Relaxed structures: Pnma LaScO3(001) on Pnma YScO3(001)

1 cell of LaScO3(001) on 1 of YScO3(001), with [100] along [100]; the film is strained by −1.2% and −2.4% in the plane and +1.4% along its normal. The learned potential PET-MAD placed the film on the substrate, for up to three pairs of terminations. DFT then relaxed up to 6 Å on each side of the interface, with the rest of the substrate held and the rest of the film rigid, and the same atoms of each slab alone.

The interface (14 La, 84 O, 28 Sc and 14 Y atoms), relaxed in r2SCAN+rVV10:
140
Lattice="5.7148 0 0 0 7.8883 0 0 0 51.2" pbc="T T F"
O 2.092 0.181 6.673
O 2.09 3.762 6.669
O 0.326 5.915 6.939
Y 3.076 1.974 7.41
Y 2.609 5.918 7.441
Sc 0.224 3.983 7.454
Sc 0.224 7.848 7.459
O 5.346 1.972 7.705
O 4.062 4.486 8.526
O 4.067 7.343 8.528
O 1.082 4.363 9.216
O 1.086 7.458 9.216
O 2.532 1.971 9.484
Y 5.357 5.912 9.995
Sc 2.9 3.961 10.161
Sc 2.902 7.87 10.162
Y 0.382 1.973 10.272
O 3.196 5.916 10.863
O 4.611 0.572 11.201
O 4.612 3.376 11.2
O 1.756 0.532 11.834
O 1.756 3.413 11.834
O 0.326 5.916 12.157
Y 3.221 1.972 12.756
Sc 0 0 12.859
Sc 0 3.944 12.859
Y 2.494 5.916 12.961
O 5.389 1.972 13.561
O 3.959 4.476 13.884
O 3.959 7.357 13.884
O 1.102 4.476 14.542
O 1.102 7.357 14.542
O 2.531 1.972 14.865
Y 5.351 5.916 15.465
Sc 2.857 0 15.567
Sc 2.857 3.944 15.567
Y 0.364 1.972 15.67
O 3.183 5.916 16.269
O 4.613 0.532 16.593
O 4.613 3.413 16.593
O 1.756 0.532 17.25
O 1.756 3.413 17.25
O 0.326 5.916 17.574
Y 3.221 1.972 18.173
Sc 0 0 18.276
Sc 0 3.944 18.276
Y 2.494 5.916 18.378
O 5.389 1.972 18.978
O 3.959 4.476 19.301
O 3.959 7.357 19.301
O 1.105 4.481 19.947
O 1.104 7.352 19.948
O 2.53 1.972 20.277
Y 5.34 5.916 20.86
Sc 2.852 3.944 20.977
Sc 2.852 7.887 20.978
Y 0.365 1.97 21.088
O 3.183 5.915 21.699
O 4.61 0.511 21.982
O 4.61 3.43 21.982
O 1.754 0.539 22.644
O 1.755 3.404 22.645
O 0.338 5.914 22.981
Y 3.209 1.971 23.6
Sc 5.712 3.956 23.644
Sc 5.712 7.873 23.645
Y 2.521 5.913 23.817
O 5.405 1.97 24.271
O 3.964 4.416 24.741
O 3.966 7.409 24.742
O 1.141 4.406 25.316
O 1.142 7.42 25.315
O 2.66 1.969 25.784
Sc 2.834 0.003 26.432
Sc 2.834 3.934 26.433
La 0.224 1.969 26.539
La 5.43 5.913 26.455
O 2.996 5.913 27.04
O 4.509 0.395 27.65
O 4.509 3.542 27.651
O 1.661 0.415 28.129
O 1.661 3.521 28.13
O 0.152 5.912 28.787
La 3.069 1.968 29.289
Sc 5.699 3.938 29.337
Sc 5.699 7.886 29.337
La 2.615 5.912 29.368
O 5.534 1.968 29.901
O 4.014 4.339 30.522
O 4.015 7.485 30.522
O 1.157 4.352 31.02
O 1.159 7.471 31.016
O 2.666 1.968 31.622
Sc 2.845 3.939 32.204
La 5.469 5.913 32.159
Sc 2.844 7.885 32.204
La 0.22 1.969 32.251
O 3.023 5.912 32.786
O 4.533 0.405 33.388
O 4.53 3.529 33.392
O 1.674 0.408 33.894
O 1.673 3.527 33.892
O 0.167 5.912 34.497
La 3.078 1.968 35.034
Sc 5.703 3.939 35.081
La 2.611 5.913 35.126
Sc 5.702 7.885 35.079
O 5.523 1.968 35.662
O 4.016 4.351 36.264
O 4.015 7.474 36.266
O 1.157 4.352 36.771
O 1.159 7.471 36.767
O 2.666 1.968 37.373
La 5.469 5.913 37.91
La 0.22 1.969 38.002
Sc 2.845 3.939 37.955
Sc 2.844 7.885 37.956
O 3.023 5.912 38.537
O 4.533 0.405 39.139
O 4.53 3.529 39.143
O 1.665 0.438 39.622
O 1.664 3.498 39.622
O 0.189 5.914 40.245
La 3.056 1.972 40.815
Sc 0.008 3.948 40.829
La 2.612 5.913 40.849
Sc 0.009 7.879 40.829
O 5.47 1.969 41.404
O 3.96 4.275 41.914
O 3.966 7.542 41.92
O 1.252 4.269 42.466
O 1.257 7.556 42.463
O 2.659 1.972 43.573
La 0.17 1.975 43.694
Sc 3.091 4.027 43.674
Sc 3.091 7.804 43.673
La 0.19 5.919 43.902
O 2.548 5.916 44.325
O 4.897 0.075 44.561
O 4.896 3.868 44.562

The strained slab of Pnma LaScO3(001) alone (14 La, 42 O and 14 Sc atoms), relaxed in r2SCAN+rVV10:
70
Lattice="5.7148 0 0 0 7.8883 0 0 0 32" pbc="T T F"
O 0.792 4.006 6.51
O 0.792 7.816 6.51
O 3.144 1.967 6.773
La 5.513 1.967 7.193
Sc 2.603 0.075 7.388
Sc 2.603 3.858 7.388
La 5.509 5.911 7.382
O 2.998 5.911 7.509
O 4.426 0.271 8.606
O 4.426 3.663 8.606
O 1.715 0.348 9.14
O 1.715 3.585 9.141
O 0.225 5.91 9.674
La 3.074 1.966 10.227
Sc 5.693 3.936 10.247
La 2.662 5.911 10.237
Sc 5.693 7.885 10.247
O 5.517 1.966 10.809
O 4.025 4.372 11.452
O 4.025 7.448 11.451
O 1.16 4.35 11.94
O 1.161 7.469 11.936
O 2.668 1.966 12.542
Sc 2.847 3.937 13.124
La 5.471 5.911 13.079
Sc 2.846 7.883 13.125
La 0.223 1.967 13.171
O 3.025 5.91 13.707
O 4.535 0.403 14.309
O 4.532 3.527 14.312
O 1.677 0.406 14.814
O 1.675 3.525 14.813
O 0.169 5.91 15.418
La 3.08 1.966 15.954
Sc 5.705 3.937 16.001
La 2.614 5.911 16.047
Sc 5.704 7.883 15.999
O 5.526 1.966 16.582
O 4.018 4.349 17.185
O 4.017 7.472 17.187
O 1.16 4.35 17.691
O 1.161 7.469 17.687
O 2.668 1.966 18.293
La 5.471 5.911 18.83
La 0.223 1.967 18.922
Sc 2.847 3.937 18.875
Sc 2.846 7.883 18.876
O 3.025 5.91 19.457
O 4.535 0.403 20.06
O 4.532 3.527 20.063
O 1.668 0.436 20.543
O 1.666 3.496 20.542
O 0.191 5.912 21.165
La 3.058 1.97 21.735
Sc 0.011 7.876 21.75
Sc 0.011 3.946 21.75
La 2.615 5.911 21.769
O 5.472 1.967 22.325
O 3.963 4.273 22.834
O 3.968 7.54 22.84
O 1.255 4.267 23.386
O 1.259 7.554 23.383
O 2.661 1.97 24.494
La 0.173 1.973 24.614
Sc 3.093 4.025 24.595
Sc 3.093 7.802 24.594
La 0.192 5.917 24.823
O 2.551 5.913 25.245
O 4.899 0.072 25.481
O 4.898 3.866 25.483

The interface (14 La, 84 O, 28 Sc and 14 Y atoms), relaxed in r2SCAN+rVV10:
140
Lattice="5.7148 0 0 0 7.8883 0 0 0 51.2" pbc="T T F"
O 2.092 0.181 6.561
O 2.09 3.762 6.557
O 0.326 5.915 6.826
Y 3.076 1.974 7.297
Sc 0.224 3.983 7.341
Y 2.609 5.918 7.329
Sc 0.224 7.848 7.347
O 5.346 1.972 7.593
O 4.062 4.486 8.414
O 4.067 7.343 8.416
O 1.082 4.363 9.104
O 1.086 7.458 9.104
O 2.532 1.971 9.372
Y 5.357 5.912 9.882
Sc 2.9 3.961 10.049
Sc 2.902 7.87 10.049
Y 0.382 1.973 10.159
O 3.196 5.916 10.75
O 4.611 0.572 11.089
O 4.612 3.376 11.088
O 1.756 0.532 11.721
O 1.756 3.413 11.721
O 0.326 5.916 12.044
Y 3.221 1.972 12.644
Sc 0 0 12.746
Sc 0 3.944 12.746
Y 2.494 5.916 12.849
O 5.389 1.972 13.448
O 3.959 4.476 13.772
O 3.959 7.357 13.772
O 1.102 4.476 14.43
O 1.102 7.357 14.43
O 2.531 1.972 14.753
Y 5.351 5.916 15.352
Sc 2.857 0 15.455
Sc 2.857 3.944 15.455
Y 0.364 1.972 15.557
O 3.183 5.916 16.157
O 4.613 0.532 16.48
O 4.613 3.413 16.48
O 1.756 0.532 17.138
O 1.756 3.413 17.138
O 0.326 5.916 17.461
Y 3.221 1.972 18.061
Sc 0 0 18.163
Sc 0 3.944 18.163
Y 2.494 5.916 18.266
O 5.389 1.972 18.865
O 3.959 4.476 19.189
O 3.959 7.357 19.189
O 1.117 4.521 19.793
O 1.079 7.397 19.872
O 2.52 1.95 20.177
Sc 2.862 0.009 20.842
Sc 2.804 3.924 20.83
Y 5.368 5.909 20.775
Y 0.305 1.891 21.021
O 3.169 5.898 21.422
O 4.522 3.335 21.914
O 4.61 0.389 22.031
O 1.515 3.31 22.439
O 1.781 0.439 22.601
O 0.344 5.828 22.889
Y 3.11 2.11 23.429
Y 2.704 6.072 23.53
Sc 5.591 3.977 23.647
Sc 0.071 7.821 23.721
O 3.562 4.231 24.288
O 5.153 1.839 24.457
O 4.347 6.918 24.901
O 1.527 6.961 25.142
O 2.158 2.02 25.445
O 0.414 4.269 25.682
Sc 0.246 2.232 26.339
Sc 0.094 6.224 26.391
La 3.146 0.273 26.542
La 2.834 4.168 26.533
O 5.696 0.327 27.058
O 4.272 2.657 27.635
O 4.255 5.774 27.701
O 1.381 5.827 28.024
O 1.369 2.676 28.108
O 2.855 0.285 28.86
La 5.676 4.239 29.25
Sc 3.029 2.27 29.342
Sc 3.019 6.191 29.344
La 0.368 0.302 29.362
O 3.173 4.23 29.895
O 4.701 1.871 30.521
O 4.698 6.604 30.524
O 1.838 1.847 31.007
O 1.84 6.615 31.011
O 0.332 4.232 31.613
La 3.244 0.288 32.15
Sc 0.153 2.26 32.196
La 2.777 4.232 32.242
Sc 0.152 6.202 32.195
O 5.689 0.287 32.777
O 4.18 2.669 33.379
O 4.182 5.793 33.383
O 1.323 2.672 33.885
O 1.325 5.79 33.884
O 2.831 0.287 34.489
La 5.634 4.232 35.025
La 0.386 0.288 35.117
Sc 3.01 2.26 35.07
Sc 3.01 6.203 35.072
O 3.189 4.231 35.653
O 4.698 1.849 36.258
O 4.696 6.614 36.256
O 1.838 1.847 36.758
O 1.84 6.615 36.762
O 0.332 4.232 37.364
La 3.244 0.288 37.901
Sc 0.153 2.26 37.947
Sc 0.152 6.202 37.946
La 2.777 4.232 37.993
O 5.689 0.287 38.528
O 4.18 2.669 39.13
O 4.182 5.793 39.134
O 1.339 5.733 39.574
O 1.295 2.67 39.658
O 2.849 0.305 40.214
Sc 2.974 2.253 40.814
La 5.648 4.241 40.82
Sc 3 6.217 40.791
La 0.309 0.289 40.858
O 3.175 4.235 41.348
O 4.749 1.973 41.928
O 4.557 6.549 42.173
O 1.617 6.731 42.195
O 1.819 1.9 42.58
O 0.289 4.232 43.437
Sc 5.69 2.185 43.68
La 2.916 4.135 43.67
Sc 0.466 6.282 43.713
La 3.195 0.206 43.755
O 5.628 0.232 44.233
O 3.886 2.366 44.611
O 2.277 6.124 44.682

The strained slab of Pnma LaScO3(001) alone (14 La, 42 O and 14 Sc atoms), relaxed in r2SCAN+rVV10:
70
Lattice="5.7148 0 0 0 7.8883 0 0 0 33.6" pbc="T T F"
O 2.205 2.176 7.246
O 2.205 6.255 7.247
O 5.567 4.216 7.51
La 3.199 4.215 7.928
La 3.202 0.271 8.118
Sc 0.393 2.324 8.124
Sc 0.393 6.107 8.125
O 5.714 0.271 8.246
O 4.285 2.52 9.342
O 4.285 5.912 9.342
O 1.282 2.596 9.877
O 1.282 5.834 9.878
O 2.772 0.271 10.411
La 0.335 0.271 10.974
Sc 3.019 2.245 10.983
La 5.638 4.214 10.964
Sc 3.019 6.185 10.984
O 3.195 4.215 11.546
O 4.686 1.809 12.188
O 4.687 6.621 12.188
O 1.835 1.829 12.673
O 1.837 6.598 12.677
O 0.329 4.214 13.279
La 3.241 0.271 13.816
Sc 0.15 2.243 13.862
La 2.774 4.215 13.908
Sc 0.149 6.185 13.861
O 5.686 0.27 14.443
O 4.176 2.652 15.045
O 4.179 5.776 15.049
O 1.322 5.773 15.55
O 1.32 2.655 15.551
O 2.828 0.27 16.154
Sc 3.007 2.243 16.736
La 5.631 4.215 16.691
Sc 3.007 6.186 16.738
La 0.383 0.271 16.783
O 3.186 4.214 17.319
O 4.695 1.832 17.923
O 4.693 6.597 17.922
O 1.835 1.829 18.424
O 1.837 6.598 18.428
O 0.329 4.214 19.03
La 3.241 0.271 19.567
Sc 0.15 2.243 19.613
Sc 0.149 6.185 19.612
La 2.774 4.215 19.659
O 5.686 0.27 20.194
O 4.176 2.652 20.796
O 4.179 5.776 20.8
O 1.336 5.716 21.24
O 1.292 2.653 21.324
O 2.846 0.288 21.88
La 0.306 0.272 22.524
Sc 2.971 2.236 22.48
La 5.645 4.224 22.486
Sc 2.996 6.2 22.457
O 3.172 4.218 23.014
O 4.746 1.956 23.594
O 4.554 6.532 23.839
O 1.614 6.714 23.861
O 1.816 1.883 24.245
O 0.286 4.215 25.103
Sc 5.687 2.168 25.346
La 2.913 4.118 25.336
La 3.192 0.189 25.421
Sc 0.463 6.265 25.379
O 5.625 0.215 25.899
O 3.883 2.349 26.277
O 2.274 6.107 26.348
